Relaxed surfaces of Pb3O4 (P42/mbc)

Miller indices refer to the conventional cell with roughly a = 8.8 Å, c = 6.6 Å. A slab's termination, or an adsorbate's site, needn't be the most stable one. Unless it was free, the lattice is the bulk crystal's, which may come from another functional.

A (110) slab (32 O and 24 Pb atoms), relaxed in r2SCAN:
56
Lattice="6.6309 0 0 0 12.5887 0 0 0 26.7719" pbc="T T F"
Pb 3.308 8.038 6.522
Pb 6.624 10.826 6.523
O 1.652 9.434 6.997
O 4.967 9.431 6.996
O 3.312 2.682 7.456
O 6.622 3.593 7.457
Pb 3.313 0.212 7.708
Pb 6.621 6.061 7.707
Pb 1.652 3.137 8.738
Pb 4.967 3.137 8.747
O 3.31 7.962 8.783
O 6.622 10.902 8.783
O 1.631 0.971 8.924
O 4.976 0.973 8.948
O 1.67 5.303 8.926
O 4.956 5.302 8.945
Pb 1.651 9.431 9.201
Pb 4.967 9.431 9.2
O 3.308 10.827 9.349
O 6.626 8.035 9.353
Pb 6.629 0.323 10.243
Pb 3.304 5.95 10.244
O 6.628 2.84 10.27
O 3.306 3.437 10.269
O 1.651 9.44 11.335
O 4.965 9.436 11.334
Pb 3.306 1.962 12.026
Pb 6.624 4.338 12.004
Pb 3.309 10.633 12.249
Pb 6.624 8.257 12.264
O 1.652 3.161 12.939
O 4.966 3.157 12.936
Pb 3.309 6.643 14.031
O 3.307 9.156 14.003
O 6.624 9.753 14.001
Pb 6.622 12.271 14.026
O 3.308 1.767 14.917
O 6.622 4.56 14.924
Pb 1.65 3.164 15.072
Pb 4.966 3.163 15.07
O 1.666 7.292 15.341
O 4.952 7.292 15.337
O 1.634 11.623 15.335
O 4.978 11.623 15.331
O 6.624 1.692 15.485
O 3.307 4.631 15.491
Pb 1.65 9.457 15.53
Pb 4.965 9.457 15.53
Pb 6.624 6.534 16.567
Pb 3.307 12.384 16.561
O 6.623 9.003 16.816
O 3.308 9.915 16.814
O 1.65 3.157 17.275
O 4.964 3.155 17.274
Pb 6.623 1.761 17.745
Pb 3.309 4.55 17.751

A (110) slab with H added as an adsorbate (1 H, 32 O and 24 Pb atoms, net moment 1 μB), relaxed in r2SCAN with the first 20 atoms held:
57
Lattice="6.6309 0 0 0 12.5887 0 0 0 26.7719" pbc="T T F"
Pb 3.308 8.038 6.522
Pb 6.624 10.826 6.523
O 1.652 9.434 6.997
O 4.967 9.431 6.996
O 3.312 2.682 7.456
O 6.622 3.593 7.457
Pb 3.313 0.212 7.708
Pb 6.621 6.061 7.707
Pb 1.652 3.137 8.738
Pb 4.967 3.137 8.747
O 3.31 7.962 8.783
O 6.622 10.902 8.783
O 1.631 0.971 8.924
O 4.976 0.973 8.948
O 1.67 5.303 8.926
O 4.956 5.302 8.945
Pb 1.651 9.431 9.201
Pb 4.967 9.431 9.2
O 3.308 10.827 9.349
O 6.626 8.035 9.353
Pb 0 0.336 10.251
O 0.007 2.842 10.264
O 3.29 3.453 10.258
Pb 3.303 5.929 10.259
O 1.638 9.492 11.335
O 4.969 9.468 11.335
Pb 0.029 4.384 11.966
Pb 3.3 2.04 12.071
Pb 3.313 10.733 12.146
Pb 6.627 8.309 12.285
O 4.952 3.288 12.844
O 1.646 3.228 13.006
O 3.314 9.302 13.958
O 0.007 9.814 14.075
Pb 0.027 12.544 14.141
Pb 3.297 6.696 14.155
O 0.141 4.794 14.935
O 3.219 1.796 14.986
Pb 4.978 3.298 15.091
Pb 1.674 3.284 15.162
O 1.636 7.49 15.426
O 5.023 7.457 15.371
O 1.625 11.744 15.429
O 4.988 11.769 15.361
Pb 1.711 9.612 15.484
Pb 4.936 9.608 15.456
O 0.083 1.777 15.633
O 3.233 4.838 15.631
Pb 0.017 6.418 16.514
Pb 3.319 0.045 16.565
O 3.342 9.953 16.816
O 6.625 9.368 16.973
O 1.655 3.318 17.386
O 4.999 3.351 17.469
H 6.607 10.047 17.658
Pb 6.622 1.954 17.894
Pb 3.321 4.693 17.89

A (110) slab with H added as an adsorbate (1 H, 32 O and 24 Pb atoms, net moment 1 μB), relaxed in r2SCAN with the first 20 atoms held:
57
Lattice="6.6309 0 0 0 12.5887 0 0 0 26.7719" pbc="T T F"
Pb 3.308 8.038 6.522
Pb 6.624 10.826 6.523
O 1.652 9.434 6.997
O 4.967 9.431 6.996
O 3.312 2.682 7.456
O 6.622 3.593 7.457
Pb 3.313 0.212 7.708
Pb 6.621 6.061 7.707
Pb 1.652 3.137 8.738
Pb 4.967 3.137 8.747
O 3.31 7.962 8.783
O 6.622 10.902 8.783
O 1.631 0.971 8.924
O 4.976 0.973 8.948
O 1.67 5.303 8.926
O 4.956 5.302 8.945
Pb 1.651 9.431 9.201
Pb 4.967 9.431 9.2
O 3.308 10.827 9.349
O 6.626 8.035 9.353
Pb 0.003 0.339 10.25
Pb 3.305 5.95 10.246
O 6.629 2.824 10.265
O 3.282 3.434 10.266
O 4.947 9.396 11.323
O 1.63 9.455 11.346
Pb 3.373 1.94 11.98
Pb 0.102 4.255 12.078
Pb 6.609 8.235 12.247
Pb 3.318 10.6 12.255
O 4.906 3.267 12.865
O 1.602 2.862 13.026
O 3.355 9.098 13.997
O 6.523 9.733 14.017
Pb 3.313 6.434 14.082
Pb 0.051 12.364 14.117
O 0.203 4.537 14.945
O 3.297 1.541 15.073
Pb 5.042 3.051 15.111
O 1.772 11.542 15.146
Pb 1.738 3.035 15.182
O 1.647 7.239 15.301
O 4.981 7.103 15.393
Pb 4.953 9.253 15.543
Pb 1.639 9.383 15.48
O 3.299 4.577 15.556
O 0.218 1.521 15.737
O 5.214 11.689 15.795
Pb 0.085 6.229 16.508
H 5.793 11.532 16.558
Pb 3.116 12.415 16.646
O 0 9.208 16.828
O 3.313 9.833 16.761
O 1.745 3.171 17.419
O 5.08 3.254 17.461
Pb 3.387 4.604 17.824
Pb 0.056 1.884 17.991

A (110) slab with H added as an adsorbate (1 H, 32 O and 24 Pb atoms, net moment 1 μB), relaxed in r2SCAN with the first 20 atoms held:
57
Lattice="6.6309 0 0 0 12.5887 0 0 0 26.7719" pbc="T T F"
Pb 3.308 8.038 6.522
Pb 6.624 10.826 6.523
O 1.652 9.434 6.997
O 4.967 9.431 6.996
O 3.312 2.682 7.456
O 6.622 3.593 7.457
Pb 3.313 0.212 7.708
Pb 6.621 6.061 7.707
Pb 1.652 3.137 8.738
Pb 4.967 3.137 8.747
O 3.31 7.962 8.783
O 6.622 10.902 8.783
O 1.631 0.971 8.924
O 4.976 0.973 8.948
O 1.67 5.303 8.926
O 4.956 5.302 8.945
Pb 1.651 9.431 9.201
Pb 4.967 9.431 9.2
O 3.308 10.827 9.349
O 6.626 8.035 9.353
Pb 3.304 5.959 10.241
Pb 6.63 0.33 10.254
O 0.012 2.827 10.257
O 3.294 3.43 10.265
O 1.653 9.408 11.332
O 4.965 9.408 11.342
Pb 3.278 1.9 11.937
Pb 0.034 4.258 12.044
Pb 6.629 8.209 12.239
Pb 3.304 10.566 12.299
O 4.98 3.028 12.827
O 1.661 3.039 12.991
O 3.273 9.046 14.024
O 0.044 9.664 14.03
Pb 3.257 6.505 14.052
Pb 0.071 12.21 14.167
Pb 4.985 3.015 15.006
O 0.106 4.512 14.97
O 3.205 1.594 15.116
Pb 1.674 3.072 15.154
O 5.013 7.169 15.209
O 4.946 11.504 15.298
O 3.304 4.568 15.543
O 1.756 7.149 15.535
Pb 4.98 9.331 15.489
O 1.615 11.472 15.535
Pb 1.662 9.313 15.608
O 0.112 1.572 15.75
Pb 6.574 6.394 16.566
Pb 3.357 12.196 16.656
O 6.59 8.866 16.829
O 3.368 9.756 16.846
O 1.668 3.265 17.45
Pb 3.215 4.801 17.74
H 4.143 2.319 17.82
O 4.795 3.033 17.881
Pb 0.186 1.748 17.956

A (110) slab with H added as an adsorbate (1 H, 32 O and 24 Pb atoms, net moment 1 μB), relaxed in r2SCAN with the first 20 atoms held:
57
Lattice="6.6309 0 0 0 12.5887 0 0 0 26.7719" pbc="T T F"
Pb 3.308 8.038 6.522
Pb 6.624 10.826 6.523
O 1.652 9.434 6.997
O 4.967 9.431 6.996
O 3.312 2.682 7.456
O 6.622 3.593 7.457
Pb 3.313 0.212 7.708
Pb 6.621 6.061 7.707
Pb 1.652 3.137 8.738
Pb 4.967 3.137 8.747
O 3.31 7.962 8.783
O 6.622 10.902 8.783
O 1.631 0.971 8.924
O 4.976 0.973 8.948
O 1.67 5.303 8.926
O 4.956 5.302 8.945
Pb 1.651 9.431 9.201
Pb 4.967 9.431 9.2
O 3.308 10.827 9.349
O 6.626 8.035 9.353
Pb 3.305 5.98 10.235
Pb 0.003 0.335 10.263
O 0.024 2.82 10.261
O 3.288 3.435 10.272
O 1.63 9.449 11.335
O 4.922 9.389 11.332
Pb 3.306 1.943 11.938
Pb 0.091 4.258 12.066
Pb 3.296 10.623 12.25
Pb 6.606 8.265 12.287
O 5.024 3.023 12.811
O 1.717 3.036 13.123
Pb 3.209 6.62 14.028
O 3.235 9.183 14.016
O 6.551 9.775 14.017
Pb 6.558 12.376 14.331
O 0.021 4.728 14.861
Pb 4.934 3.319 15.04
Pb 1.553 3.281 15.248
O 1.581 7.298 15.327
O 4.876 7.261 15.309
Pb 1.559 9.423 15.537
Pb 4.9 9.411 15.524
O 3.145 4.771 15.554
O 1.569 11.571 15.575
O 4.894 11.583 15.563
O 3.102 1.729 15.688
O 6.617 1.793 15.733
H 3.383 2.074 16.56
Pb 6.552 6.525 16.58
O 6.536 8.959 16.83
O 3.235 9.714 16.88
Pb 3.232 12.014 16.981
O 4.742 3.264 17.446
O 1.474 3.521 17.445
Pb 3.241 4.836 17.819
Pb 6.504 2.06 17.977

A (110) slab with H added as an adsorbate (1 H, 32 O and 24 Pb atoms, net moment 1 μB), relaxed in r2SCAN with the first 20 atoms held:
57
Lattice="6.6309 0 0 0 12.5887 0 0 0 26.7719" pbc="T T F"
Pb 3.308 8.038 6.522
Pb 6.624 10.826 6.523
O 1.652 9.434 6.997
O 4.967 9.431 6.996
O 3.312 2.682 7.456
O 6.622 3.593 7.457
Pb 3.313 0.212 7.708
Pb 6.621 6.061 7.707
Pb 1.652 3.137 8.738
Pb 4.967 3.137 8.747
O 3.31 7.962 8.783
O 6.622 10.902 8.783
O 1.631 0.971 8.924
O 4.976 0.973 8.948
O 1.67 5.303 8.926
O 4.956 5.302 8.945
Pb 1.651 9.431 9.201
Pb 4.967 9.431 9.2
O 3.308 10.827 9.349
O 6.626 8.035 9.353
Pb 6.63 0.336 10.25
O 0.016 2.843 10.263
O 3.298 3.455 10.259
Pb 3.302 5.928 10.26
O 1.638 9.496 11.335
O 4.969 9.489 11.336
Pb 6.628 4.392 11.954
Pb 3.265 2.05 12.083
Pb 3.305 10.753 12.131
Pb 6.622 8.332 12.302
O 5.009 3.177 12.844
O 1.68 3.34 13.002
O 3.287 9.344 13.964
Pb 0.01 0.004 14.129
O 6.623 9.858 14.07
Pb 3.268 6.748 14.171
O 0.106 4.844 14.934
O 3.177 1.843 14.982
Pb 4.941 3.343 15.087
Pb 1.646 3.345 15.16
O 4.961 11.824 15.338
O 1.61 7.546 15.443
O 5.003 7.507 15.376
Pb 4.916 9.661 15.449
Pb 1.689 9.668 15.496
O 1.588 11.798 15.452
O 0.045 1.837 15.607
O 3.189 4.898 15.663
Pb 6.621 6.459 16.515
Pb 3.303 0.095 16.561
O 3.33 10.019 16.815
O 6.6 9.443 16.977
O 1.617 3.347 17.386
O 4.959 3.348 17.465
H 6.577 10.15 17.633
Pb 6.596 1.964 17.871
Pb 3.293 4.699 17.913
